Relaxed surfaces of SiGe3O8 (P21/c)

Miller indices refer to the conventional cell with roughly a = 5.2 Å, b = 4.3 Å, c = 9.5 Å, beta = 95.7°. A slab's termination, or an adsorbate's site, needn't be the most stable one. Unless it was free, the lattice is the bulk crystal's, which may come from another functional.

A (010) slab (18 Ge, 48 O and 6 Si atoms), relaxed in r2SCAN:
72
Lattice="5.1857 0 0 -0.956 9.4634 0 0 0 26.6016" pbc="T T F"
O 3.434 3.895 6.844
O 5.032 1.451 6.947
O 1.849 6.265 6.883
O 0.276 8.705 6.955
Ge 3.789 2.42 7.81
Si 0.119 0.083 7.917
Ge 2.209 4.786 7.852
Ge 0.645 7.184 7.857
O 3.701 0.619 8.615
O 2.075 3.018 8.573
O 4.177 7.839 8.633
O 0.53 5.394 8.678
O 1.092 0.699 9.176
O 4.717 3.136 9.23
O 3.269 5.413 9.225
O 1.657 7.79 9.261
Ge 2.639 0.018 10.037
Ge 1.075 2.399 10.012
Si -0.452 4.75 10.012
Ge 3.226 7.119 10.047
O 2.592 1.683 10.83
O 0.972 4.075 10.836
O -0.477 6.328 10.848
O 3.174 8.777 10.934
O 3.65 4.051 11.314
O 0.012 1.607 11.384
O 2.109 6.412 11.411
O 0.497 8.799 11.395
Si 0.035 0.023 12.214
Ge 3.71 2.39 12.191
Ge 2.148 4.752 12.211
Ge 0.583 7.114 12.224
O 3.801 0.707 13.03
O 2.183 3.091 13.012
O 4.287 7.9 13.038
O 0.643 5.455 13.106
O 1.121 0.723 13.496
O 4.765 3.168 13.563
O 3.323 5.439 13.572
O 1.705 7.823 13.59
Ge 2.626 0.02 14.39
Ge 1.061 2.382 14.377
Si -0.443 4.755 14.388
Ge 3.232 7.122 14.41
O 2.587 1.681 15.191
O 0.975 4.067 15.207
O -0.466 6.339 15.218
O 3.172 8.783 15.288
O 3.651 4.046 15.668
O 0.001 1.596 15.754
O 2.114 6.415 15.772
O 0.494 8.807 15.766
Si 0.026 0.019 16.59
Ge 3.704 2.387 16.554
Ge 2.161 4.75 16.565
Ge 0.597 7.131 16.589
O 2.135 3.059 17.34
O 3.747 0.681 17.376
O 0.614 5.431 17.426
O 4.239 7.867 17.371
O 1.008 0.662 17.924
O 4.655 3.108 17.969
O 3.223 5.351 17.986
O 1.597 7.749 18.028
Ge 2.687 0.054 18.75
Ge 1.123 2.452 18.745
Si -0.359 4.814 18.685
Ge 3.311 7.151 18.791
O 0.754 3.974 19.647
O 2.327 1.534 19.718
O 4.554 6.183 19.654
O 2.956 8.627 19.758

A (111) slab (24 Ge, 64 O and 8 Si atoms), relaxed in r2SCAN:
96
Lattice="6.7734 0 0 2.0712 10.255 0 0 0 25.6483" pbc="T T F"
O 2.759 1.259 6.917
O 1.68 3.86 6.873
O 7.181 6.493 6.953
O 6.106 8.914 6.984
Ge 1.045 5.148 7.921
Ge 2.221 2.57 7.989
O 2.839 5.942 7.983
Si 6.643 7.692 8.012
O 3.675 9.451 8.043
Ge 5.469 10.246 7.985
O 5.121 0.901 8.098
O 0.387 1.828 8.087
O 4.056 3.308 8.099
O 6.091 4.246 8.088
O 4.949 6.91 8.091
O 8.342 8.48 8.108
Ge 6.734 0.017 8.35
Ge 4.474 5.125 8.348
Si 5.61 2.571 8.412
Ge 3.259 7.69 8.364
O 1.683 3.878 9.319
O 7.217 6.471 9.308
O 6.062 8.925 9.329
O 2.773 1.267 9.403
O 5.629 2.579 10.09
O 4.393 5.18 10.148
O 8.818 10.241 10.147
O 3.285 7.647 10.169
Si 2.801 1.283 11.152
Ge 1.66 3.852 11.16
O 6.727 4.629 11.224
Ge 7.228 6.414 11.157
Ge 6.018 8.976 11.161
O 4.425 0.55 11.251
O 1.181 2.026 11.27
O 3.325 2.998 11.264
O 2.192 5.661 11.253
O 5.488 7.162 11.291
O 7.722 8.196 11.31
O 4.351 9.824 11.262
Ge 6.192 1.279 11.384
Ge 5.004 3.864 11.37
Si 3.839 6.412 11.365
Ge 2.672 8.967 11.414
O 5.635 2.584 12.53
O 4.387 5.19 12.492
O 3.284 7.629 12.514
O 8.828 10.251 12.588
O 2.82 1.29 13.06
O 1.591 3.912 13.134
O 6.012 8.956 13.118
O 7.26 6.351 13.156
Ge 2.203 2.573 14.234
Ge 3.384 0.006 14.265
O 3.926 3.344 14.338
Si 1.035 5.128 14.284
Ge 6.644 7.676 14.278
O 5.152 0.736 14.397
O 0.523 1.716 14.386
O 6.159 4.378 14.357
O 2.682 5.879 14.395
O 4.92 6.911 14.425
O 8.322 8.543 14.385
O 3.693 9.514 14.378
Si 0.002 0.002 14.496
Ge 5.629 2.564 14.487
Ge 4.419 5.127 14.491
Ge 3.214 7.689 14.489
O 2.83 1.299 15.502
O 1.589 3.894 15.479
O 7.255 6.361 15.5
O 6.019 8.961 15.558
O 0.03 0.018 16.245
O 5.586 2.616 16.319
O 4.431 5.069 16.34
O 3.192 7.662 16.329
Si 6.038 8.969 17.236
Ge 2.843 1.268 17.298
Ge 1.616 3.85 17.284
Ge 7.174 6.416 17.3
O 3.306 3.06 17.54
O 7.591 8.233 17.55
O 4.456 0.385 17.551
O 1.199 2.089 17.605
Si 5.004 3.849 17.636
O 6.698 4.63 17.558
O 5.557 7.294 17.561
O 4.487 9.712 17.561
Ge 6.178 1.295 17.664
O 2.035 5.598 17.665
Ge 3.829 6.392 17.727
Ge 2.653 8.971 17.659
O 0.044 0.026 18.732
O 5.542 2.626 18.664
O 4.466 5.047 18.696
O 3.195 7.681 18.775

A (101) slab (18 Ge, 48 O and 6 Si atoms), relaxed in r2SCAN:
72
Lattice="4.3573 0 0 0 11.2817 0 0 0 26.5204" pbc="T T F"
O 1.509 5.632 6.831
O 1.605 8.482 6.814
O 1.534 0.097 6.947
O 1.527 2.694 6.909
Ge 2.027 4.187 7.774
Ge 2.07 7.058 7.818
Ge 2.077 9.897 7.822
Si 2.039 1.408 7.894
O 3.112 0.066 8.595
O 3.096 2.737 8.58
O 3.11 5.632 8.569
O 3.161 8.471 8.634
O 0.924 1.408 9.188
O 0.836 4.225 9.163
O 0.848 7.115 9.2
O 0.849 9.804 9.189
Ge 4.308 2.821 10.004
Ge 4.298 5.651 9.998
Si 4.322 8.463 9.978
Ge 4.329 11.259 9.986
O 3.483 7.118 10.802
O 3.493 9.8 10.802
O 3.502 1.402 10.866
O 3.405 4.233 10.851
O 1.299 5.576 11.335
O 1.231 8.46 11.306
O 1.324 11.278 11.321
O 1.305 2.883 11.372
Ge 2.126 7.039 12.142
Ge 2.155 1.419 12.2
Si 2.136 4.234 12.169
Ge 2.141 9.865 12.176
O 2.979 2.891 12.999
O 2.972 5.58 12.969
O 2.96 8.453 13.031
O 3.05 11.274 13.043
O 0.8 1.339 13.522
O 0.871 4.237 13.478
O 0.782 7.058 13.49
O 0.794 9.931 13.551
Ge 4.334 2.81 14.321
Ge 4.32 5.646 14.345
Ge 4.304 8.471 14.379
Si 4.314 11.277 14.352
O 3.483 1.346 15.148
O 3.503 4.233 15.2
O 3.41 7.051 15.214
O 3.477 9.935 15.185
O 1.324 2.828 15.654
O 1.314 5.711 15.718
O 1.305 8.393 15.719
O 1.226 11.278 15.67
Ge 2.129 1.408 16.516
Ge 2.15 4.252 16.534
Si 2.144 7.048 16.542
Ge 2.12 9.86 16.523
O 3.103 2.821 17.332
O 3.028 5.707 17.332
O 3.027 8.396 17.321
O 3.014 0.004 17.357
O 0.918 1.493 17.94
O 0.934 4.163 17.925
O 0.983 7.04 17.886
O 0.931 9.879 17.952
Si 4.218 2.821 18.627
Ge 4.206 0.043 18.746
Ge 4.256 5.614 18.699
Ge 4.249 8.453 18.703
O 3.706 1.535 19.612
O 3.713 4.132 19.574
O 3.783 7.029 19.706
O 3.687 9.879 19.689

A (102) slab (24 Ge, 64 O and 8 Si atoms), relaxed in r2SCAN with the first 32 atoms held:
96
Lattice="4.3573 0 0 0 14.7603 0 0 0 27.1596" pbc="T T F"
Ge 2.196 4.703 11.502
Ge 4.34 12.083 11.502
O 3.012 6.344 11.847
O 3.524 13.724 11.847
O 1.275 0.387 11.897
O 0.904 7.767 11.897
Ge 2.179 1.99 12.315
Ge 0 9.37 12.315
O 3.083 3.593 12.734
O 3.453 10.973 12.734
O 0.833 5.016 12.784
O 1.346 12.396 12.784
Ge 0.017 6.657 13.129
Ge 2.161 14.037 13.129
O 2.988 0.894 13.56
O 0.825 2.453 13.6
O 3.548 8.275 13.56
O 1.354 9.833 13.6
Si 0 3.98 13.978
Si 2.179 11.36 13.978
O 3.532 5.506 14.356
O 1.37 7.065 14.396
O 3.004 12.886 14.356
O 0.809 14.445 14.396
Ge 4.34 1.302 14.827
Ge 2.196 8.683 14.827
O 3.524 2.944 15.172
O 1.275 4.366 15.221
O 3.012 10.324 15.172
O 0.904 11.746 15.221
Ge 2.179 5.97 15.64
Ge 0 13.35 15.64
O 1.676 1.93 6.898
O 0.503 9.31 6.898
O 3.075 4.572 7.453
O 3.461 11.953 7.453
O 0.637 6.481 7.572
O 1.542 13.861 7.572
Si 2.221 3.255 7.722
Si 4.315 10.635 7.722
Ge 2.07 0.662 8.192
Ge 0.108 8.043 8.192
O 3.136 2.208 8.648
O 0.918 3.75 8.614
O 3.4 9.588 8.648
O 1.261 11.13 8.614
Ge 4.189 5.361 8.741
Ge 2.347 12.742 8.741
O 3.34 6.966 9.302
O 3.196 14.347 9.302
O 0.877 1.035 9.505
O 1.302 8.415 9.505
Ge 0.019 2.672 9.917
Ge 2.16 10.052 9.917
O 3.509 4.294 10.166
O 3.027 11.674 10.166
O 1.322 5.835 10.267
O 0.857 13.215 10.267
Si 2.148 7.323 10.639
Si 0.03 14.703 10.639
O 3.544 1.492 11.07
O 1.374 3.084 11.087
O 2.992 8.872 11.07
O 0.805 10.464 11.087
O 3.448 0.186 16.033
O 3.088 7.566 16.033
O 1.369 1.638 16.075
O 0.809 9.018 16.075
Ge 2.185 3.299 16.465
Ge 4.351 10.68 16.465
O 3.044 4.888 16.891
O 3.492 12.268 16.891
O 0.854 6.445 16.975
O 1.325 13.825 16.975
Si 2.206 0.582 17.224
Si 4.33 7.962 17.224
O 3.093 2.091 17.607
O 3.443 9.471 17.607
O 0.965 3.686 17.841
O 1.214 11.067 17.841
Ge 0.069 5.286 18.326
Ge 2.11 12.667 18.326
O 1.066 1.091 18.467
O 3.475 6.943 18.452
O 1.113 8.472 18.467
O 3.061 14.323 18.452
Ge 4.245 2.593 18.927
Ge 2.291 9.973 18.927
O 3.604 4.144 19.477
Ge 2.061 7.345 19.475
O 2.932 11.524 19.477
Ge 0.118 14.725 19.475
O 1.2 5.894 19.714
O 0.979 13.274 19.714
O 3.901 1.427 20.299
O 2.635 8.807 20.299
